Relaxed crystal structures

Ca2CoGa4Ge2 (I4/mmm), relaxed in r2SCAN:
{"group": "I4/mmm", "cell": {"a": 4.152, "c": 19.78}, "sites": [["Ca", "4e", 0, 0, 0.1833], ["Co", "2a", 0, 0, 0], ["Ga", "8g", 0, 0.5, 0.0655], ["Ge", "4e", 0, 0, 0.3444]]}

CaYGa2Si2 (P-6m2), relaxed in r2SCAN:
{"group": "P-6m2", "cell": {"a": 4.075, "c": 8.577}, "sites": [["Ca", "1a", 0, 0, 0], ["Y", "1b", 0, 0, 0.5], ["Ga", "2h", "1/3", "2/3", 0.2367], ["Si", "2i", "2/3", "1/3", 0.2704]]}

SrCaGa2Si2 (P-6m2), relaxed in r2SCAN:
{"group": "P-6m2", "cell": {"a": 4.138, "c": 9.186}, "sites": [["Ca", "1a", 0, 0, 0], ["Sr", "1b", 0, 0, 0.5], ["Ga", "2h", "1/3", "2/3", 0.2121], ["Si", "2i", "2/3", "1/3", 0.2575]]}

CaGaSi (P63/mmc), relaxed in r2SCAN:
{"group": "P6_3/mmc", "cell": {"a": 4.106, "c": 8.793}, "sites": [["Ca", "2a", 0, 0, 0], ["Ga", "2c", "1/3", "2/3", 0.25], ["Si", "2d", "1/3", "2/3", 0.75]]}

Ca4Ga3Si5 (P-6m2), relaxed in r2SCAN:
{"group": "P-6m2", "cell": {"a": 8.18, "c": 4.361}, "sites": [["Ca", "1c", "1/3", "2/3", 0], ["Ca", "3j", 0.8367, 0.1633, 0], ["Ga", "3k", 0.5008, 0.4992, 0.5], ["Si", "1b", 0, 0, 0.5], ["Si", "3k", 0.1653, 0.8347, 0.5], ["Si", "1f", "2/3", "1/3", 0.5]]}

Ca4Ga3Si5 (P-6m2), relaxed in r2SCAN:
{"group": "P-6m2", "cell": {"a": 4.096, "c": 17.436}, "sites": [["Ca", "2g", 0, 0, 0.1192], ["Ca", "2g", 0, 0, 0.3739], ["Si", "1c", "1/3", "2/3", 0], ["Si", "1e", "2/3", "1/3", 0], ["Ga", "2h", "1/3", "2/3", 0.2407], ["Si", "2i", "2/3", "1/3", 0.2545], ["Si", "1d", "1/3", "2/3", 0.5], ["Ga", "1f", "2/3", "1/3", 0.5]]}

Ca4Ga3Si5 (Pmm2), relaxed in r2SCAN:
{"group": "Pmm2", "cell": {"a": 4.117, "b": 4.376, "c": 14.074}, "sites": [["Ca", "1a", 0, 0, 0.006], ["Ca", "1c", 0.5, 0, 0.2472], ["Ca", "1a", 0, 0, 0.4992], ["Ca", "1c", 0.5, 0, 0.7518], ["Si", "1d", 0.5, 0.5, 0.089], ["Si", "1b", 0, 0.5, 0.1662], ["Si", "1b", 0, 0.5, 0.331], ["Ga", "1d", 0.5, 0.5, 0.4145], ["Si", "1d", 0.5, 0.5, 0.5832], ["Ga", "1b", 0, 0.5, 0.6676], ["Si", "1b", 0, 0.5, 0.8364], ["Ga", "1d", 0.5, 0.5, 0.9201]]}

Ca4Ga3Si5 (Pmm2), relaxed in PBEsol:
{"group": "Pmm2", "cell": {"a": 4.119, "b": 4.252, "c": 14.054}, "sites": [["Ca", "1a", 0, 0, 0.006], ["Ca", "1c", 0.5, 0, 0.2473], ["Ca", "1a", 0, 0, 0.4995], ["Ca", "1c", 0.5, 0, 0.7519], ["Si", "1d", 0.5, 0.5, 0.0891], ["Si", "1b", 0, 0.5, 0.1663], ["Si", "1b", 0, 0.5, 0.3312], ["Ga", "1d", 0.5, 0.5, 0.4149], ["Si", "1d", 0.5, 0.5, 0.5836], ["Ga", "1b", 0, 0.5, 0.6677], ["Si", "1b", 0, 0.5, 0.8364], ["Ga", "1d", 0.5, 0.5, 0.92]]}

Ca4Ga3Si5 (Fmm2), relaxed in r2SCAN:
{"group": "Fmm2", "cell": {"a": 8.162, "b": 8.729, "c": 14.193}, "sites": [["Ca", "8c", 0, 0.2515, 0.335], ["Ca", "8b", 0.25, 0.25, 0.0815], ["Si", "4a", 0, 0, 0.0004], ["Si", "4a", 0, 0, 0.165], ["Si", "8d", 0.2476, 0, 0.917], ["Si", "4a", 0, 0, 0.6665], ["Ga", "4a", 0, 0, 0.5003], ["Ga", "8d", 0.2502, 0, 0.7495]]}
